Relaxed surfaces of Cr3Au5 (Cmmm)

Miller indices refer to the conventional cell with roughly a = 8.0 Å, b = 8.3 Å, c = 4.1 Å. A slab's termination, or an adsorbate's site, needn't be the most stable one. Unless it was free, the lattice is the bulk crystal's, which may come from another functional.

A (001) slab (10 Au and 6 Cr atoms, net moment 9 μB), relaxed in r2SCAN with the first 8 atoms held:
16
Lattice="5.7066 0 0 -0.2626 5.7005 0 0 0 20.4158" pbc="T T F"
Au 1.28 1.341 5.887
Cr 4.185 1.453 5.906
Cr 1.259 4.248 5.906
Au 4.163 4.36 5.887
Cr 0 0 7.935
Au 2.853 0 7.935
Au -0.131 2.85 7.935
Au 2.722 2.85 7.935
Au 1.29 1.351 9.983
Cr 4.194 1.444 10.019
Cr 1.25 4.256 10.019
Au 4.154 4.349 9.983
Cr 0 0 11.995
Au 2.853 0 11.991
Au -0.131 2.85 11.991
Au 2.722 2.85 12.012

A (001) slab with H added as an adsorbate (10 Au, 6 Cr and 1 H atoms, net moment 8.9 μB), relaxed in r2SCAN with the first 8 atoms held:
17
Lattice="5.7066 0 0 -0.2626 5.7005 0 0 0 20.4158" pbc="T T F"
Cr 0 0 5.938
Au 2.853 0 5.943
Au -0.131 2.85 5.943
Au 2.722 2.85 5.923
Au 1.301 1.362 7.935
Cr 4.211 1.429 7.935
Cr 1.233 4.272 7.935
Au 4.143 4.339 7.935
Au 2.882 0.012 10.03
Cr 5.697 0.024 10.006
Au 2.704 2.858 9.965
Au 5.56 2.871 9.989
Au 1.26 1.357 12.029
Cr 1.245 4.262 12.005
Cr 4.144 1.549 12.097
Au 4.138 4.452 12.079
H 4.175 3.156 13.184

A (001) slab with H added as an adsorbate (10 Au, 6 Cr and 1 H atoms, net moment 8.9 μB), relaxed in r2SCAN with the first 8 atoms held:
17
Lattice="5.7066 0 0 -0.2626 5.7005 0 0 0 20.4158" pbc="T T F"
Cr 0 0 5.938
Au 2.853 0 5.943
Au -0.131 2.85 5.943
Au 2.722 2.85 5.923
Au 1.301 1.362 7.935
Cr 4.211 1.429 7.935
Cr 1.233 4.272 7.935
Au 4.143 4.339 7.935
Au 2.728 2.856 9.913
Cr 5.429 5.685 9.95
Au 5.571 2.825 10.057
Au 2.566 5.696 10.057
Au 1.038 1.087 12.139
Cr 3.929 1.647 12.122
Cr 1.465 4 12.122
Au 4.338 4.543 12.103
H 2.134 2.234 12.951

A (001) slab with H added as an adsorbate (10 Au, 6 Cr and 1 H atoms, net moment 9.3 μB), relaxed in r2SCAN with the first 8 atoms held:
17
Lattice="5.7066 0 0 -0.2626 5.7005 0 0 0 20.4158" pbc="T T F"
Au 1.28 1.341 5.887
Cr 4.185 1.453 5.906
Cr 1.259 4.248 5.906
Au 4.163 4.36 5.887
Cr 0 0 7.935
Au 2.853 0 7.935
Au -0.131 2.85 7.935
Au 2.722 2.85 7.935
Au 1.31 1.319 9.981
Cr 4.215 1.428 10.005
Cr 1.262 4.226 10.005
Au 4.158 4.37 10.011
Au -0.106 2.782 11.981
Au 2.758 2.824 11.988
Cr -0.184 5.607 12.045
Au 2.663 5.685 12.051
H 1.339 5.697 13.163

A (001) slab (10 Au and 6 Cr atoms, net moment 9 μB), relaxed in r2SCAN with the first 8 atoms held:
16
Lattice="5.7066 0 0 -0.2626 5.7005 0 0 0 20.4158" pbc="T T F"
Cr 0 0 5.938
Au 2.853 0 5.943
Au -0.131 2.85 5.943
Au 2.722 2.85 5.923
Au 1.301 1.362 7.935
Cr 4.211 1.429 7.935
Cr 1.233 4.272 7.935
Au 4.143 4.339 7.935
Au 2.852 0.003 9.996
Cr 5.705 0.001 10.009
Au 2.72 2.853 9.999
Au 5.573 2.852 9.996
Au 1.285 1.352 12.048
Cr 4.189 1.449 12.029
Cr 1.249 4.259 12.028
Au 4.156 4.357 12.05
